Relaxed structures: RhSi on Ga2AsSb(001)

The contact is strained to fit the semiconductor's face, in one or more orientations, and the learned potential PET-MAD chose the terminations. DFT then relaxed each cell, with the semiconductor's middle held.

A periodic cell with two interfaces (As20Ga46Rh48Sb20Si42), relaxed in r2SCAN:
176
Lattice="4.1757 8.3514 0 -8.3514 4.1757 0 -2.4752 4.6048 38.2929" pbc="T T T"
Ga -2.088 2.088 0
Ga -6.264 6.264 0
Ga -2.088 6.264 0
Ga 2.088 6.264 0
Ga -2.088 10.439 0
Sb 0 2.088 1.579
Sb -4.176 6.264 1.579
Sb 0 6.264 1.579
Sb -4.176 10.439 1.579
Sb 0 10.439 1.579
Ga -4.176 4.176 3.158
Ga 0 4.176 3.158
Ga -4.176 8.351 3.158
Ga 0 8.351 3.158
Ga -4.176 12.527 3.158
As -6.264 4.176 4.531
As -2.088 4.176 4.531
As -6.264 8.351 4.531
As -2.088 8.351 4.531
As 2.088 8.351 4.531
Ga -2.09 2.109 5.888
Ga 2.104 6.241 5.91
Ga -6.294 6.274 5.902
Ga -2.116 10.438 5.896
Ga -2.058 6.25 5.967
Sb -0.019 10.525 7.427
Sb -0.029 2.033 7.493
Sb -4.229 6.2 7.495
Sb -4.176 10.544 7.525
Sb 0.079 6.125 7.555
Ga 0.37 8.393 8.846
Ga -4.036 8.366 8.918
Ga -0.246 3.99 9.19
Ga -4.501 4.161 9.167
Ga -4.211 12.587 9.259
As -1.797 8.2 9.92
As -2.414 4.179 10.372
As 2.082 8.656 10.586
As -6.403 4.399 10.71
As -5.121 8.641 11.098
Ga -1.663 6.254 11.34
Ga -7.611 7.922 11.458
Ga -1.958 9.768 11.629
Ga -6.468 10.657 11.607
Ga -2.017 3.591 12.787
Ga -6.014 5.811 12.828
Rh -0.012 5.62 13.078
Rh 1.924 9.441 13.083
Rh -2.238 11.598 13.053
Rh -4.224 7.599 13.192
Si 0.155 7.959 13.34
Si -4.054 10.009 13.259
Si -2.263 6.376 13.937
Rh -8.182 6.955 13.872
Si -0.089 10.656 13.915
Si -4.299 12.763 13.891
Rh -4.05 4.754 14.1
Si -6.369 8.488 14.052
Rh -1.888 8.991 14.133
Rh -6.055 10.997 14.149
Rh -2.316 2.834 15.408
Si -0.499 4.577 15.416
Rh -6.593 4.945 15.402
Si -4.682 6.651 15.455
Rh -0.294 7.03 15.489
Si 1.615 8.777 15.48
Rh -4.402 9.129 15.536
Si -2.571 10.889 15.492
Si -4.39 3.896 16.312
Si -8.579 6.015 16.285
Rh -2.548 5.527 16.407
Rh -6.749 7.632 16.365
Si -2.304 8.075 16.399
Rh -0.438 9.741 16.415
Si -6.478 10.158 16.403
Rh -4.65 11.83 16.427
Si -1.932 3.614 17.824
Rh -0.057 5.34 17.798
Si -6.121 5.704 17.823
Rh -4.258 7.414 17.809
Rh 2.026 9.533 17.81
Rh -2.148 11.621 17.801
Si 0.162 7.802 17.865
Si -4.01 9.892 17.869
Rh -4.038 4.716 18.735
Si -2.2 6.365 18.7
Rh -8.213 6.815 18.729
Si -6.378 8.448 18.702
Si -0.114 10.558 18.707
Si -4.3 12.651 18.708
Rh -1.947 8.896 18.751
Rh -6.119 10.99 18.761
Rh -2.385 13.287 20.138
Si -0.495 4.567 20.179
Si -4.679 6.649 20.175
Rh -0.267 7.029 20.159
Si 1.595 8.75 20.207
Rh -4.448 9.116 20.159
Si -2.593 10.838 20.188
Rh 1.82 11.193 20.154
Si -0.211 12.272 21.042
Rh -2.557 5.554 21.068
Rh -6.744 7.632 21.073
Si -2.293 8.087 21.056
Rh -0.469 9.751 21.074
Si -6.475 10.177 21.07
Rh -4.662 11.826 21.112
Si -4.407 14.357 21.06
Rh -2.105 11.613 22.448
Rh -4.209 7.401 22.456
Si 0.18 7.81 22.545
Rh -8.396 9.517 22.458
Si -3.991 9.882 22.55
Rh -6.332 13.698 22.513
Si -1.955 3.624 22.575
Si -6.126 5.706 22.552
Rh -4.022 4.729 23.407
Si -2.204 6.359 23.417
Rh -8.277 6.817 23.434
Si -6.435 8.407 23.37
Rh -1.882 8.908 23.396
Si -0.129 10.552 23.452
Rh -6.108 11.028 23.485
Si -4.324 12.643 23.45
Rh -4.569 9.011 24.715
Rh -0.271 6.932 24.796
Rh -2.462 13.261 24.764
Si -4.732 6.606 24.91
Rh 1.729 11.11 24.87
Si -8.912 8.69 24.976
Ga -2.688 10.79 24.972
Si -6.75 12.869 25.061
Rh -6.839 7.545 25.716
Ga -2.437 8.104 25.713
Si -6.622 9.928 25.655
Rh -2.649 5.615 25.785
Ga -0.364 12.28 25.822
Rh -0.436 9.711 26.13
Rh -4.86 11.581 26.052
Ga -4.475 14.152 26.114
Ga -0.315 7.472 27.257
Sb 1.609 10.75 27.731
Sb -2.636 10.875 27.807
Sb -6.199 6.83 28.123
Sb -3.227 6.604 28.169
Sb -6.307 10.909 28.25
Ga -2.57 4.446 29.54
Ga -2.411 12.954 29.515
Ga -2.604 8.838 29.568
Ga -6.617 13.067 29.672
Ga -6.564 8.786 29.793
As -8.78 8.789 30.931
As -0.436 8.787 30.934
As -0.407 12.871 31.027
As -4.492 13.023 30.979
As -4.531 8.799 31.165
Ga -8.756 10.873 32.348
Ga -4.554 6.633 32.407
Ga -0.405 10.811 32.394
Ga -4.554 10.948 32.408
Ga -4.55 15.086 32.376
Sb -6.651 6.693 33.967
Sb -2.475 6.693 33.967
Sb -6.651 10.868 33.967
Sb -2.475 10.868 33.967
Sb -6.651 15.044 33.967
Ga -2.475 4.605 35.545
Ga -6.651 8.781 35.545
Ga -2.475 8.781 35.545
Ga -6.651 12.956 35.545
Ga -2.475 12.956 35.545
As -8.739 8.781 36.919
As -4.563 8.781 36.919
As -0.387 8.781 36.919
As -4.563 12.956 36.919
As -0.387 12.956 36.919

A periodic cell with two interfaces (As20Ga45Rh49Sb20Si43), relaxed in r2SCAN:
177
Lattice="4.1757 8.3514 0 -8.3514 4.1757 0 2.5138 -2.7613 38.5005" pbc="T T T"
Ga -2.088 2.088 0
Ga -6.264 6.264 0
Ga -2.088 6.264 0
Ga 2.088 6.264 0
Ga -2.088 10.439 0
Sb -4.176 2.088 1.579
Sb 0 2.088 1.579
Sb -4.176 6.264 1.579
Sb 0 6.264 1.579
Sb -4.176 10.439 1.579
Ga 0 0 3.158
Ga -4.176 4.176 3.158
Ga 0 4.176 3.158
Ga -4.176 8.351 3.158
Ga 0 8.351 3.158
As -6.264 4.176 4.531
As -2.088 4.176 4.531
As 2.088 4.176 4.531
As -2.088 8.351 4.531
As 2.088 8.351 4.531
Ga -2.099 2.078 5.856
Ga -6.189 6.282 5.888
Ga 2.088 6.261 5.902
Ga -2.124 10.424 5.912
Ga -2.098 6.283 6.005
Sb -4.172 1.977 7.433
Sb 0.02 2.018 7.354
Sb -4.217 10.48 7.526
Sb 0.079 6.287 7.578
Sb -4.213 6.538 7.622
Ga -4.401 4.211 8.742
Ga 0.033 4.04 8.929
Ga 0.087 0.075 9.092
Ga 0.027 8.357 9.238
Ga -4.025 8.673 9.437
As -2.185 4.147 9.883
As -6.257 3.333 10.181
As -1.916 8.402 10.769
As 1.334 3.019 10.891
As 2.005 8.5 10.864
Ga -2.434 6.094 11.267
Ga -5.489 5.193 11.493
Ga 2.994 5.258 11.534
Ga -1.837 2.536 11.648
Rh 0.251 0.617 11.669
Rh 2.434 7.295 12.991
Rh 0.22 3.201 13.103
Rh -1.729 9.392 13.136
Si -3.331 11.26 13.143
Rh -3.751 5.28 13.198
Ga -5.492 7.15 13.249
Si 0.669 9.16 13.184
Si -1.3 4.991 13.372
Si -0.724 1.068 13.934
Si -4.922 3.142 13.894
Rh 3.88 5.085 14.046
Si 1.315 5.283 13.985
Si -2.839 7.417 14.004
Rh 1.82 0.794 14.101
Rh -2.422 2.865 14.093
Rh -0.28 7.09 14.139
Rh 3.998 7.523 15.437
Rh -2.239 5.381 15.539
Si 1.592 7.733 15.531
Rh -0.148 9.59 15.508
Si -2.58 9.833 15.495
Rh 1.914 3.362 15.551
Si -0.503 3.537 15.552
Si -4.704 5.658 15.55
Si 0.914 1.207 16.374
Rh -1.586 1.446 16.425
Si -3.29 3.274 16.422
Rh -5.803 3.526 16.432
Si 2.995 5.396 16.374
Si -1.178 7.469 16.394
Rh -3.678 7.733 16.392
Rh 0.466 5.636 16.456
Rh -1.838 9.406 17.849
Si 2.717 2.922 17.887
Rh 0.253 3.15 17.886
Si -1.454 4.992 17.914
Rh -3.927 5.247 17.859
Si 4.803 7.089 17.88
Rh 2.354 7.325 17.854
Si 0.633 9.171 17.887
Si -0.797 1.094 18.75
Si -4.98 3.181 18.744
Si -2.893 7.363 18.739
Rh 1.714 0.835 18.76
Rh -2.469 2.913 18.768
Rh 3.792 5.014 18.759
Si 1.292 5.282 18.758
Rh -0.376 7.107 18.776
Rh 1.937 3.328 20.207
Si -0.522 3.571 20.244
Rh -2.235 5.416 20.2
Si -4.704 5.648 20.236
Rh 4.033 7.511 20.194
Si 1.566 7.752 20.242
Rh -0.138 9.604 20.195
Si -2.607 9.847 20.213
Si 0.909 1.205 21.092
Rh -1.595 1.47 21.123
Si -3.261 3.278 21.119
Rh -5.786 3.548 21.11
Si 3.003 5.383 21.101
Rh 0.486 5.646 21.116
Si -1.18 7.468 21.085
Rh -3.703 7.738 21.095
Rh -3.934 5.194 22.512
Rh 2.341 7.288 22.51
Rh -1.84 9.393 22.479
Si 2.722 2.905 22.583
Rh 0.244 3.166 22.557
Si -1.479 5.005 22.579
Si 4.8 7.053 22.613
Si 0.624 9.175 22.609
Rh 1.716 0.845 23.414
Rh -0.384 7.137 23.425
Si -2.916 7.42 23.435
Si -0.82 1.087 23.471
Rh -2.444 2.882 23.511
Si -4.993 3.196 23.497
Rh 3.815 4.976 23.464
Si 1.284 5.315 23.49
Rh -0.172 -0.771 24.827
Rh -4.384 1.288 24.848
Rh 1.945 3.317 24.845
Rh -2.326 5.574 24.778
Si -0.602 3.633 24.869
Si -4.676 5.729 25.063
Ga 1.55 7.863 25.222
Ga -2.666 9.829 25.252
Si 0.897 1.266 25.656
Rh 0.331 5.631 25.713
Si -1.231 7.55 25.702
Rh -5.832 3.762 25.797
Ga 2.866 5.5 25.837
Ga -3.375 3.385 25.96
Rh -1.377 1.593 26.078
Rh -3.83 7.713 26.215
Ga 0.493 3.619 27.239
Sb -0.941 -0.486 28.139
Sb -1.919 7.659 28.171
Sb 1.992 -0.593 28.3
Sb -1.903 3.364 28.303
Sb 2.865 3.442 28.301
Ga 2.602 5.677 29.713
Ga -1.736 5.586 29.778
Ga -1.723 9.784 29.784
Ga -1.62 1.345 29.948
Ga 2.541 1.387 29.951
As 0.44 5.625 31.082
As -3.79 1.36 31.184
As 4.599 5.606 31.242
As 0.451 1.491 31.314
As -3.727 5.539 31.28
Ga 0.435 -0.649 32.611
Ga -3.747 3.433 32.601
Ga 4.598 3.497 32.601
Ga 0.431 3.603 32.592
Ga 0.411 7.647 32.568
Sb 2.514 -0.673 34.174
Sb -1.662 3.502 34.174
Sb 2.514 3.502 34.174
Sb -1.662 7.678 34.174
Sb 2.514 7.678 34.174
Ga -1.662 1.414 35.753
Ga 2.514 1.414 35.753
Ga -1.662 5.59 35.753
Ga 2.514 5.59 35.753
Ga -1.662 9.766 35.753
As -3.75 1.414 37.126
As 0.426 1.414 37.126
As -3.75 5.59 37.126
As 0.426 5.59 37.126
As 4.602 5.59 37.126
